Relaxed structures from a DFT study of Ir on Ga's site in InGaAs2 (P-4m2)

They can include metastable forms and reference structures, such as a clean host or a free molecule. Learned potentials proposed many of the starting structures, and made any amorphous part.

A periodic cell (As108Ga53In54Ir, net moment 2 μB), relaxed in HSE06:
216
Lattice="12.459 -12.459 0 12.459 12.459 0 0 0 17.7673" pbc="T T T"
In 12.46 -12.44 0.05
In 12.468 -8.326 0.06
In 4.151 0.019 0.05
In 4.144 4.133 0.06
As 8.302 -6.225 1.592
As 12.455 -6.213 1.6
As 16.616 -6.213 1.6
As 4.16 -2.093 1.592
As 8.31 -2.076 1.592
As 12.459 -2.073 1.593
As 16.612 -2.073 1.593
As 20.761 -2.076 1.592
As 8.338 2.079 1.585
As 12.466 2.078 1.591
As 16.605 2.078 1.591
As 20.733 2.079 1.585
As 8.31 6.234 1.592
As 12.459 6.228 1.592
As 16.612 6.228 1.592
As 12.452 10.366 1.592
As 12.462 -10.392 1.717
As 4.149 2.067 1.717
Ir 2.076 2.073 2.948
Ga 14.535 10.33 2.941
Ga 10.376 -6.227 2.962
Ga 14.535 -6.185 2.957
Ga 6.235 -2.086 2.96
Ga 10.384 -2.078 2.961
Ga 14.535 -2.065 2.96
Ga 18.687 -2.078 2.961
Ga 6.288 2.075 2.976
Ga 10.399 2.073 2.965
Ga 14.535 2.074 2.964
Ga 18.671 2.073 2.965
Ga 22.783 2.075 2.976
Ga 6.236 6.232 2.962
Ga 10.384 6.225 2.961
Ga 14.535 6.215 2.958
Ga 18.687 6.225 2.961
Ga 10.377 10.373 2.96
As 14.535 -8.326 4.214
As 2.077 0.016 4.195
As 10.365 -8.302 4.328
As 6.232 -4.158 4.331
As 10.381 -4.151 4.332
As 18.69 -4.151 4.332
As 14.535 -4.127 4.337
As 6.249 -0.007 4.326
As 10.386 -0.002 4.331
As 14.535 0.004 4.332
As 18.685 -0.002 4.331
As 22.822 -0.007 4.326
As 14.535 4.147 4.331
As 6.247 4.157 4.328
As 10.385 4.152 4.33
As 18.686 4.152 4.33
As 10.38 8.301 4.331
As 14.535 8.28 4.335
In 8.299 -8.298 5.931
In 12.478 -8.306 5.87
In 16.593 -8.306 5.87
In 4.155 -4.153 5.923
In 8.306 -4.151 5.926
In 12.457 -4.148 5.926
In 16.614 -4.148 5.926
In 0.019 0.016 5.863
In 4.134 0.016 5.863
In 8.314 -0.003 5.932
In 12.46 0.001 5.927
In 16.611 0.001 5.927
In 20.757 -0.003 5.932
In 8.313 4.161 5.931
In 12.46 4.157 5.926
In 16.611 4.157 5.926
In 8.306 8.308 5.926
In 12.457 8.306 5.923
As 12.469 -10.378 7.479
As 8.305 -6.224 7.525
As 12.466 -6.24 7.498
As 16.605 -6.24 7.498
As 4.143 -2.056 7.49
As 8.308 -2.078 7.524
As 12.458 -2.074 7.523
As 16.613 -2.074 7.523
As 20.763 -2.078 7.524
As 4.143 2.081 7.479
As 8.306 2.079 7.517
As 12.458 2.079 7.52
As 16.613 2.079 7.52
As 20.765 2.079 7.517
As 8.307 6.235 7.525
As 12.458 6.233 7.522
As 16.613 6.233 7.522
As 12.469 10.403 7.49
Ga 10.395 -10.384 8.864
Ga 6.229 -6.227 8.89
Ga 10.391 -6.239 8.877
Ga 14.535 -6.237 8.874
Ga 2.076 -2.07 8.871
Ga 6.221 -2.067 8.873
Ga 10.384 -2.082 8.892
Ga 14.535 -2.082 8.888
Ga 18.687 -2.082 8.892
Ga 2.076 2.074 8.86
Ga 6.217 2.075 8.864
Ga 10.381 2.075 8.887
Ga 14.535 2.075 8.885
Ga 18.69 2.075 8.887
Ga 6.221 6.22 8.877
Ga 10.383 6.232 8.89
Ga 14.535 6.231 8.887
Ga 10.391 10.392 8.873
As 10.392 -8.314 10.245
As 14.535 -8.314 10.242
As 14.535 -4.163 10.25
As 2.076 0.005 10.242
As 6.22 0.006 10.245
As 22.851 0.006 10.245
As 6.22 4.145 10.245
As 14.535 8.315 10.246
As 10.386 -4.163 10.253
As 18.685 -4.163 10.253
As 6.223 -4.144 10.25
As 10.379 -0.001 10.255
As 14.535 -0.002 10.252
As 18.692 -0.001 10.255
As 10.379 4.153 10.255
As 14.535 4.153 10.252
As 18.691 4.152 10.255
As 10.389 8.315 10.25
In 8.315 -8.308 11.841
In 12.465 -8.311 11.845
In 8.305 -4.152 11.844
In 12.462 -4.16 11.849
In 16.609 -4.16 11.849
In 4.148 -4.141 11.848
In 0.006 0.008 11.845
In 4.147 0.008 11.845
In 8.297 0.005 11.842
In 12.458 0.001 11.845
In 16.612 0.001 11.845
In 20.774 0.005 11.842
In 4.147 4.148 11.845
In 8.296 4.151 11.841
In 12.458 4.156 11.845
In 16.612 4.156 11.845
In 8.306 8.307 11.844
In 12.463 8.318 11.848
As 12.465 -10.38 13.449
As 8.316 -6.234 13.44
As 12.467 -6.238 13.447
As 16.604 -6.238 13.447
As 4.146 -2.065 13.446
As 8.298 -2.072 13.438
As 12.459 -2.078 13.436
As 16.612 -2.078 13.436
As 20.773 -2.072 13.438
As 4.147 2.079 13.449
As 8.297 2.078 13.442
As 12.458 2.079 13.438
As 16.613 2.079 13.438
As 20.774 2.078 13.442
As 8.296 6.225 13.44
As 12.459 6.235 13.435
As 16.612 6.235 13.435
As 12.465 10.394 13.446
Ga 10.389 -10.386 14.816
Ga 6.233 -6.233 14.798
Ga 10.394 -6.241 14.816
Ga 14.535 -6.246 14.828
Ga 2.076 -2.065 14.826
Ga 6.223 -2.071 14.812
Ga 10.38 -2.079 14.799
Ga 14.535 -2.082 14.804
Ga 18.691 -2.079 14.799
Ga 2.076 2.072 14.83
Ga 6.223 2.073 14.816
Ga 10.379 2.074 14.802
Ga 14.535 2.074 14.805
Ga 18.692 2.074 14.802
Ga 6.218 6.218 14.816
Ga 10.379 6.226 14.798
Ga 14.535 6.229 14.802
Ga 10.389 10.388 14.812
As 10.398 -8.318 16.199
As 14.535 -8.321 16.214
As 6.233 -4.156 16.165
As 10.38 -4.154 16.168
As 14.535 -4.156 16.175
As 18.691 -4.154 16.168
As 2.076 0.008 16.212
As 6.218 0.005 16.191
As 10.383 -0.003 16.168
As 14.535 -0.003 16.171
As 18.688 -0.003 16.168
As 22.853 0.005 16.191
As 6.214 4.141 16.199
As 10.383 4.153 16.168
As 14.535 4.153 16.17
As 18.688 4.153 16.168
As 10.379 8.303 16.165
As 14.535 8.304 16.173
In 8.302 -8.3 17.765
In 4.158 -4.16 17.757
In 8.306 -4.151 17.764
In 12.455 -4.147 17.762
In 16.616 -4.147 17.762
In 8.309 -0.001 17.765
In 12.458 0.001 17.764
In 16.613 0.001 17.764
In 20.762 -0.001 17.765
In 8.31 4.159 17.765
In 12.458 4.154 17.764
In 16.613 4.154 17.764
In 8.306 8.308 17.764
In 12.454 8.299 17.757

A periodic cell (As108Ga53In54Ir, charge +1, net moment 1 μB), relaxed in HSE06:
216
Lattice="12.459 -12.459 0 12.459 12.459 0 0 0 17.7673" pbc="T T T"
In 8.31 -8.302 0.003
In 12.488 -8.295 0.031
In 16.583 -8.295 0.031
In 0.023 -0.01 0.024
In 4.13 -0.01 0.024
In 8.301 0 0.003
In 20.77 0 0.002
In 8.302 4.157 0.003
As 8.305 -6.225 1.593
As 12.456 -6.207 1.597
As 16.615 -6.207 1.597
As 4.158 -2.099 1.59
As 8.307 -2.077 1.592
As 12.458 -2.07 1.594
As 16.613 -2.07 1.594
As 20.764 -2.077 1.592
As 8.274 2.079 1.596
As 12.448 2.078 1.596
As 16.623 2.078 1.596
As 20.797 2.079 1.596
As 8.307 6.234 1.593
As 12.458 6.225 1.592
As 16.613 6.225 1.592
As 12.454 10.36 1.59
As 12.571 -10.389 1.682
As 4.041 2.07 1.682
Ga 14.535 -6.154 2.942
Ga 14.535 10.299 2.928
Ga 10.395 -10.385 3.006
Ga 10.377 -6.219 2.959
Ga 18.694 -6.219 2.959
Ga 6.234 -2.094 2.957
Ga 10.382 -2.078 2.96
Ga 14.535 -2.058 2.956
Ga 18.689 -2.078 2.96
Ir 2.076 2.074 3.042
Ga 6.217 2.074 3.006
Ga 10.367 2.073 2.969
Ga 14.535 2.074 2.964
Ga 18.704 2.073 2.969
Ga 10.383 6.225 2.959
Ga 14.535 6.207 2.954
Ga 18.688 6.225 2.959
Ga 10.378 10.365 2.957
As 14.535 -8.301 4.223
As 2.076 -0.009 4.204
As 10.382 -8.295 4.331
As 6.232 -4.161 4.33
As 10.381 -4.149 4.331
As 14.535 -4.117 4.341
As 18.69 -4.149 4.331
As 6.231 -0.016 4.329
As 10.378 -0.002 4.329
As 14.535 0.007 4.332
As 18.693 -0.002 4.329
As 22.84 -0.016 4.328
As 14.535 4.144 4.331
As 6.23 4.164 4.331
As 10.378 4.152 4.328
As 18.693 4.152 4.328
As 10.38 8.298 4.33
As 14.535 8.269 4.338
In 12.465 -12.448 5.9
In 8.302 -8.301 5.933
In 12.464 -8.303 5.906
In 16.607 -8.303 5.906
In 8.306 -4.151 5.925
In 12.455 -4.139 5.925
In 16.616 -4.139 5.925
In 4.147 0.011 5.9
In 8.311 0 5.932
In 12.457 0.006 5.925
In 16.614 0.006 5.925
In 20.76 0 5.932
In 8.31 4.158 5.933
In 12.457 4.152 5.924
In 16.614 4.152 5.924
In 8.306 8.308 5.925
In 12.454 8.297 5.922
In 16.617 8.297 5.922
As 12.471 -10.379 7.497
As 8.308 -6.225 7.521
As 12.47 -6.226 7.506
As 16.601 -6.226 7.506
As 4.139 -2.072 7.499
As 8.305 -2.077 7.52
As 12.456 -2.068 7.522
As 16.614 -2.068 7.522
As 20.766 -2.077 7.52
As 4.141 2.08 7.497
As 8.304 2.079 7.517
As 12.457 2.08 7.52
As 16.614 2.08 7.52
As 20.767 2.079 7.517
As 8.304 6.234 7.52
As 12.457 6.228 7.521
As 16.614 6.228 7.521
As 12.472 10.387 7.499
Ga 10.387 -10.384 8.875
Ga 6.231 -6.232 8.888
Ga 10.387 -6.236 8.879
Ga 14.535 -6.23 8.885
Ga 2.076 -2.078 8.883
Ga 6.226 -2.069 8.876
Ga 10.381 -2.077 8.89
Ga 14.535 -2.076 8.887
Ga 18.689 -2.077 8.89
Ga 22.845 -2.069 8.876
Ga 2.076 2.074 8.88
Ga 6.225 2.075 8.875
Ga 10.381 2.075 8.888
Ga 14.535 2.075 8.886
Ga 18.69 2.075 8.888
Ga 6.225 6.223 8.879
Ga 10.381 6.227 8.888
Ga 14.535 6.226 8.886
As 10.39 -8.31 10.246
As 14.535 -8.309 10.247
As 6.225 -4.149 10.248
As 2.076 0 10.247
As 6.222 0.003 10.246
As 22.849 0.003 10.246
As 6.222 4.148 10.246
As 10.387 8.31 10.248
As 10.383 -4.158 10.251
As 14.535 -4.154 10.252
As 18.688 -4.158 10.251
As 10.378 0 10.256
As 14.535 0 10.254
As 18.693 0 10.256
As 10.378 4.151 10.256
As 14.535 4.151 10.253
As 18.693 4.151 10.256
As 14.535 8.306 10.25
In 8.314 -8.308 11.844
In 12.462 -8.306 11.844
In 16.608 -8.306 11.844
In 4.152 -4.152 11.846
In 8.305 -4.151 11.847
In 12.458 -4.149 11.847
In 16.613 -4.149 11.847
In 0.004 0.003 11.845
In 4.149 0.003 11.845
In 8.298 0.004 11.845
In 12.458 0.004 11.846
In 16.613 0.004 11.846
In 20.773 0.004 11.845
In 8.297 4.151 11.844
In 12.458 4.153 11.845
In 16.613 4.153 11.845
In 8.307 8.308 11.847
In 12.459 8.307 11.846
As 12.463 -10.381 13.441
As 8.318 -6.235 13.443
As 12.463 -6.23 13.439
As 16.608 -6.23 13.439
As 4.15 -2.073 13.439
As 8.296 -2.071 13.442
As 12.456 -2.072 13.44
As 16.614 -2.072 13.44
As 20.775 -2.071 13.442
As 4.149 2.078 13.441
As 8.294 2.078 13.445
As 12.456 2.079 13.442
As 16.615 2.079 13.442
As 20.776 2.078 13.445
As 8.294 6.224 13.443
As 12.456 6.229 13.439
As 16.615 6.229 13.439
As 12.462 10.386 13.439
Ga 10.394 -10.386 14.814
Ga 6.236 -6.237 14.802
Ga 10.398 -6.235 14.816
Ga 14.535 -6.226 14.806
Ga 18.673 -6.235 14.816
Ga 6.219 -2.076 14.813
Ga 10.377 -2.075 14.802
Ga 14.535 -2.074 14.803
Ga 18.694 -2.075 14.802
Ga 2.076 2.071 14.808
Ga 6.218 2.073 14.814
Ga 10.377 2.074 14.805
Ga 14.535 2.074 14.806
Ga 18.694 2.074 14.805
Ga 10.376 6.222 14.802
Ga 14.535 6.221 14.802
Ga 10.393 10.383 14.813
Ga 14.535 10.373 14.804
As 10.401 -8.319 16.199
As 14.535 -8.31 16.177
As 6.234 -4.159 16.167
As 10.379 -4.152 16.17
As 14.535 -4.151 16.171
As 18.692 -4.152 16.17
As 2.076 -0.004 16.176
As 6.214 0.007 16.193
As 10.376 0 16.175
As 14.535 0 16.175
As 18.695 0 16.175
As 22.857 0.007 16.193
As 6.211 4.14 16.199
As 10.376 4.149 16.175
As 14.535 4.149 16.174
As 18.695 4.149 16.175
As 10.378 8.3 16.167
As 14.535 8.298 16.168
In 8.305 -4.151 17.764
In 12.456 -4.136 17.756
In 16.615 -4.136 17.756
In 12.456 0.005 17.765
In 16.615 0.005 17.765
In 12.456 4.15 17.764
In 16.615 4.15 17.764
In 8.307 8.308 17.764
In 12.455 8.289 17.751
In 16.616 8.289 17.751

A periodic cell (As108Ga53In54Ir, charge +2), relaxed in HSE06:
216
Lattice="12.459 -12.459 0 12.459 12.459 0 0 0 17.7673" pbc="T T T"
In 8.299 -8.298 0.002
In 8.31 -0.003 0.002
In 12.46 0.002 0
In 16.61 0.002 0
In 20.761 -0.003 0.002
In 8.312 4.161 0.002
In 12.461 4.154 -0.001
In 16.61 4.154 -0.001
As 8.302 -6.224 1.593
As 12.446 -6.224 1.59
As 16.625 -6.224 1.59
As 4.163 -2.079 1.592
As 8.309 -2.077 1.592
As 12.457 -2.077 1.595
As 16.614 -2.077 1.595
As 20.762 -2.077 1.592
As 8.292 2.079 1.59
As 12.453 2.078 1.595
As 16.618 2.078 1.595
As 20.779 2.079 1.59
As 8.31 6.235 1.593
As 12.458 6.234 1.594
As 16.613 6.234 1.594
As 12.449 10.38 1.592
As 12.532 -10.375 1.669
As 4.08 2.084 1.67
Ga 14.535 -6.219 2.903
Ir 2.076 2.062 2.941
Ga 14.535 10.369 2.914
Ga 10.368 -6.218 2.96
Ga 6.241 -2.092 2.959
Ga 10.382 -2.08 2.96
Ga 14.535 -2.09 2.952
Ga 18.688 -2.08 2.96
Ga 6.258 2.076 3.015
Ga 10.379 2.073 2.972
Ga 14.535 2.073 2.965
Ga 18.692 2.073 2.972
Ga 22.813 2.076 3.015
Ga 6.244 6.241 2.96
Ga 10.384 6.228 2.959
Ga 14.535 6.237 2.953
Ga 18.687 6.228 2.959
Ga 10.37 10.367 2.96
As 14.535 -8.416 4.24
As 10.375 -8.295 4.33
As 6.232 -4.158 4.329
As 10.381 -4.151 4.33
As 14.535 -4.181 4.328
As 18.69 -4.151 4.33
As 6.235 -0.013 4.33
As 10.381 -0.004 4.327
As 14.535 -0.011 4.325
As 18.689 -0.004 4.327
As 22.835 -0.013 4.33
As 2.076 0.091 4.263
As 6.237 4.163 4.33
As 10.382 4.153 4.327
As 14.535 4.16 4.324
As 18.689 4.153 4.327
As 10.38 8.301 4.329
As 14.535 8.325 4.331
In 12.434 -8.328 5.928
In 4.157 -4.155 5.918
In 8.306 -4.152 5.924
In 12.457 -4.149 5.919
In 16.614 -4.149 5.919
In 4.182 0.022 5.935
In 8.321 0.001 5.938
In 12.462 0.002 5.924
In 16.609 0.002 5.924
In 20.75 0 5.938
In 24.889 0.022 5.935
In 4.178 4.131 5.928
In 8.322 4.157 5.939
In 12.462 4.154 5.924
In 16.609 4.154 5.924
In 20.749 4.157 5.939
In 8.306 8.307 5.924
In 12.455 8.304 5.918
As 12.461 -10.381 7.531
As 8.305 -6.223 7.519
As 12.473 -6.233 7.501
As 16.598 -6.233 7.501
As 4.141 -2.074 7.505
As 8.307 -2.078 7.519
As 12.46 -2.076 7.515
As 16.61 -2.076 7.515
As 20.764 -2.078 7.519
As 4.151 2.078 7.531
As 8.309 2.078 7.521
As 12.46 2.079 7.515
As 16.61 2.079 7.515
As 20.762 2.078 7.521
As 8.306 6.236 7.519
As 12.46 6.233 7.515
As 16.611 6.233 7.515
As 12.471 10.385 7.505
Ga 10.384 -6.242 8.877
Ga 14.535 -6.237 8.885
Ga 2.076 -2.076 8.888
Ga 6.233 -2.068 8.879
Ga 10.386 -2.082 8.886
Ga 14.535 -2.08 8.883
Ga 18.684 -2.082 8.886
Ga 22.838 -2.068 8.879
Ga 2.076 2.074 8.902
Ga 6.245 2.075 8.896
Ga 10.39 2.074 8.889
Ga 14.535 2.074 8.885
Ga 18.681 2.074 8.889
Ga 22.826 2.075 8.896
Ga 6.228 6.217 8.877
Ga 10.385 6.229 8.886
Ga 14.535 6.228 8.884
Ga 18.686 6.229 8.886
As 10.384 -4.162 10.246
As 14.535 -4.158 10.247
As 18.686 -4.162 10.246
As 6.224 -4.149 10.247
As 14.535 -0.003 10.25
As 14.535 4.152 10.25
As 10.388 8.31 10.247
As 10.382 -8.308 10.253
As 14.535 -8.307 10.255
As 2.076 -0.003 10.255
As 6.229 -0.001 10.253
As 10.384 -0.004 10.252
As 18.687 -0.004 10.252
As 22.842 -0.001 10.253
As 6.229 4.151 10.253
As 10.384 4.153 10.252
As 18.686 4.153 10.252
As 14.535 8.307 10.25
In 8.303 -8.305 11.845
In 12.458 -8.304 11.845
In 4.152 -4.153 11.846
In 8.307 -4.152 11.844
In 12.459 -4.149 11.842
In 16.612 -4.149 11.842
In -0.001 0 11.846
In 4.154 0 11.846
In 8.309 0.001 11.847
In 12.461 0.003 11.845
In 16.61 0.003 11.845
In 20.761 0.001 11.847
In 4.154 4.155 11.845
In 8.309 4.154 11.845
In 12.461 4.153 11.845
In 16.61 4.153 11.845
In 8.305 8.307 11.844
In 12.46 8.306 11.846
As 12.458 -10.381 13.436
As 8.311 -6.232 13.444
As 12.46 -6.228 13.437
As 16.611 -6.228 13.437
As 4.152 -2.074 13.439
As 8.3 -2.074 13.443
As 12.457 -2.074 13.438
As 16.613 -2.074 13.438
As 20.771 -2.074 13.443
As 4.154 2.078 13.436
As 8.304 2.078 13.442
As 12.458 2.078 13.44
As 16.612 2.078 13.44
As 20.767 2.078 13.442
As 8.301 6.227 13.444
As 12.458 6.23 13.438
As 16.613 6.23 13.438
As 12.46 10.385 13.439
Ga 10.386 -10.386 14.802
Ga 10.393 -6.229 14.809
Ga 14.535 -6.219 14.796
Ga 18.677 -6.229 14.809
Ga 6.221 -2.079 14.81
Ga 10.381 -2.077 14.803
Ga 14.535 -2.073 14.801
Ga 18.69 -2.077 14.803
Ga 2.076 2.072 14.79
Ga 6.225 2.073 14.802
Ga 10.383 2.074 14.806
Ga 14.535 2.074 14.805
Ga 18.688 2.074 14.806
Ga 10.382 6.225 14.804
Ga 14.535 6.221 14.801
Ga 18.689 6.225 14.804
Ga 10.391 10.38 14.81
Ga 14.535 10.367 14.797
As 10.381 -8.32 16.184
As 14.535 -8.313 16.162
As 6.231 -4.155 16.171
As 10.378 -4.154 16.172
As 14.535 -4.153 16.169
As 18.693 -4.154 16.172
As 2.076 0.002 16.164
As 6.228 0.011 16.186
As 10.382 -0.001 16.174
As 14.535 -0.001 16.174
As 18.689 -0.001 16.174
As 22.843 0.011 16.186
As 6.231 4.139 16.184
As 10.383 4.151 16.174
As 14.535 4.15 16.174
As 18.687 4.151 16.174
As 10.381 8.304 16.171
As 14.535 8.301 16.169
In 12.475 -8.278 17.756
In 16.596 -8.278 17.756
In 8.304 -4.151 17.764
In 12.458 -4.137 17.752
In 16.613 -4.137 17.752
In 4.135 -0.021 17.761
In 8.308 8.308 17.764
In 12.459 8.295 17.753
In 16.612 8.295 17.753
In 12.477 12.438 17.761

A periodic cell (As108Ga53In54Ir, charge +2), relaxed in HSE06:
216
Lattice="12.459 -12.459 0 12.459 12.459 0 0 0 17.7673" pbc="T T T"
In 8.299 -8.298 0.003
In 8.31 -0.002 0.003
In 12.46 0.003 0.001
In 16.611 0.003 0.001
In 20.761 -0.002 0.003
In 8.312 4.161 0.003
In 12.461 4.155 0.001
In 16.61 4.155 0.001
As 8.302 -6.224 1.594
As 12.446 -6.224 1.591
As 16.625 -6.224 1.591
As 4.163 -2.079 1.594
As 8.309 -2.076 1.594
As 12.457 -2.077 1.596
As 16.614 -2.077 1.596
As 20.762 -2.076 1.594
As 8.292 2.08 1.591
As 12.453 2.079 1.596
As 16.618 2.079 1.596
As 20.779 2.08 1.591
As 8.31 6.235 1.594
As 12.458 6.234 1.595
As 16.613 6.234 1.595
As 12.449 10.38 1.594
As 12.532 -10.375 1.67
As 4.08 2.084 1.67
Ga 14.535 -6.218 2.904
Ir 2.076 2.063 2.942
Ga 14.535 10.369 2.915
Ga 10.368 -6.217 2.962
Ga 6.241 -2.092 2.961
Ga 10.382 -2.079 2.961
Ga 14.535 -2.09 2.953
Ga 18.689 -2.079 2.961
Ga 6.257 2.076 3.016
Ga 10.378 2.074 2.973
Ga 14.535 2.073 2.966
Ga 18.692 2.074 2.973
Ga 22.814 2.076 3.016
Ga 6.244 6.242 2.962
Ga 10.384 6.228 2.961
Ga 14.535 6.237 2.954
Ga 18.687 6.228 2.961
Ga 10.37 10.367 2.961
As 14.535 -8.416 4.241
As 10.375 -8.295 4.331
As 6.232 -4.157 4.331
As 10.38 -4.151 4.332
As 14.535 -4.18 4.329
As 18.69 -4.151 4.332
As 6.235 -0.013 4.331
As 10.381 -0.003 4.328
As 14.535 -0.011 4.326
As 18.689 -0.003 4.328
As 22.836 -0.013 4.331
As 2.076 0.092 4.264
As 6.237 4.164 4.331
As 10.381 4.153 4.328
As 14.535 4.16 4.325
As 18.689 4.153 4.328
As 10.38 8.302 4.331
As 14.535 8.326 4.332
In 12.434 -8.328 5.929
In 4.157 -4.155 5.92
In 8.306 -4.151 5.925
In 12.457 -4.148 5.92
In 16.614 -4.148 5.92
In 4.181 0.023 5.936
In 8.321 0.001 5.939
In 12.462 0.002 5.925
In 16.609 0.002 5.925
In 20.75 0.001 5.939
In 24.89 0.023 5.936
In 4.178 4.131 5.929
In 8.322 4.157 5.94
In 12.462 4.155 5.925
In 16.609 4.155 5.925
In 20.749 4.157 5.94
In 8.306 8.308 5.925
In 12.455 8.304 5.92
As 12.461 -10.38 7.532
As 8.306 -6.223 7.52
As 12.473 -6.233 7.502
As 16.597 -6.233 7.502
As 4.141 -2.074 7.506
As 8.307 -2.078 7.52
As 12.46 -2.076 7.516
As 16.61 -2.076 7.516
As 20.764 -2.078 7.52
As 4.151 2.078 7.532
As 8.309 2.079 7.522
As 12.46 2.079 7.516
As 16.61 2.079 7.516
As 20.762 2.079 7.522
As 8.306 6.236 7.52
As 12.46 6.233 7.516
As 16.611 6.233 7.516
As 12.471 10.385 7.506
Ga 6.227 -6.229 8.887
Ga 10.384 -6.241 8.878
Ga 14.535 -6.236 8.886
Ga 2.076 -2.076 8.889
Ga 6.233 -2.068 8.881
Ga 10.386 -2.081 8.887
Ga 14.535 -2.08 8.885
Ga 18.684 -2.081 8.887
Ga 22.838 -2.068 8.881
Ga 2.076 2.074 8.903
Ga 6.245 2.075 8.897
Ga 10.39 2.074 8.89
Ga 14.535 2.074 8.886
Ga 18.681 2.074 8.89
Ga 22.826 2.075 8.897
Ga 6.228 6.218 8.878
Ga 10.385 6.229 8.887
Ga 14.535 6.228 8.885
As 10.384 -4.162 10.247
As 14.535 -4.158 10.249
As 18.686 -4.162 10.247
As 6.224 -4.148 10.248
As 10.387 8.311 10.248
As 10.382 -8.307 10.254
As 14.535 -8.306 10.256
As 2.076 -0.003 10.256
As 6.229 -0.001 10.254
As 10.384 -0.004 10.253
As 14.535 -0.003 10.251
As 18.687 -0.004 10.253
As 22.842 -0.001 10.254
As 6.229 4.152 10.254
As 10.384 4.153 10.253
As 14.535 4.152 10.251
As 18.687 4.153 10.253
As 14.535 8.307 10.251
In 8.303 -8.304 11.846
In 12.458 -8.304 11.846
In 4.152 -4.153 11.847
In 8.307 -4.151 11.845
In 20.764 -4.151 11.845
In 12.459 -4.149 11.844
In 16.612 -4.149 11.844
In -0.001 0 11.847
In 4.154 0 11.847
In 8.309 0.001 11.848
In 12.461 0.003 11.846
In 16.61 0.004 11.846
In 20.761 0.001 11.848
In 4.154 4.155 11.846
In 8.309 4.155 11.846
In 12.461 4.154 11.846
In 16.61 4.154 11.846
In 12.46 8.306 11.847
As 12.458 -10.38 13.437
As 8.311 -6.231 13.445
As 12.46 -6.228 13.438
As 16.611 -6.228 13.438
As 4.152 -2.074 13.44
As 8.3 -2.074 13.444
As 12.457 -2.074 13.439
As 16.613 -2.074 13.439
As 20.771 -2.074 13.444
As 4.154 2.078 13.437
As 8.304 2.078 13.443
As 12.458 2.078 13.441
As 16.612 2.078 13.441
As 20.767 2.078 13.443
As 8.301 6.228 13.445
As 12.458 6.23 13.439
As 16.613 6.23 13.439
As 12.46 10.385 13.44
Ga 10.387 -10.385 14.803
Ga 10.393 -6.228 14.81
Ga 14.535 -6.219 14.797
Ga 18.677 -6.228 14.81
Ga 6.221 -2.079 14.811
Ga 10.381 -2.076 14.804
Ga 14.535 -2.073 14.802
Ga 18.69 -2.076 14.804
Ga 2.076 2.073 14.791
Ga 6.225 2.074 14.803
Ga 10.383 2.074 14.807
Ga 14.535 2.074 14.806
Ga 18.688 2.074 14.807
Ga 10.382 6.226 14.805
Ga 14.535 6.221 14.802
Ga 18.689 6.226 14.805
Ga 10.391 10.38 14.811
Ga 14.535 10.367 14.798
As 10.381 -8.319 16.185
As 14.535 -8.312 16.163
As 6.231 -4.154 16.173
As 10.378 -4.154 16.173
As 14.535 -4.153 16.171
As 18.693 -4.154 16.173
As 2.076 0.002 16.165
As 6.228 0.011 16.187
As 10.382 -0.001 16.176
As 14.535 -0.001 16.175
As 18.689 -0.001 16.176
As 22.843 0.011 16.187
As 6.231 4.14 16.185
As 10.383 4.151 16.175
As 14.535 4.15 16.175
As 18.687 4.151 16.175
As 10.381 8.305 16.173
As 14.535 8.302 16.17
In 12.475 -8.277 17.757
In 16.595 -8.277 17.757
In 8.304 -4.15 17.765
In 12.458 -4.136 17.753
In 16.613 -4.136 17.753
In 4.135 -0.021 17.762
In 8.308 8.309 17.765
In 12.459 8.296 17.754
In 16.612 8.296 17.754
In 12.477 12.438 17.762
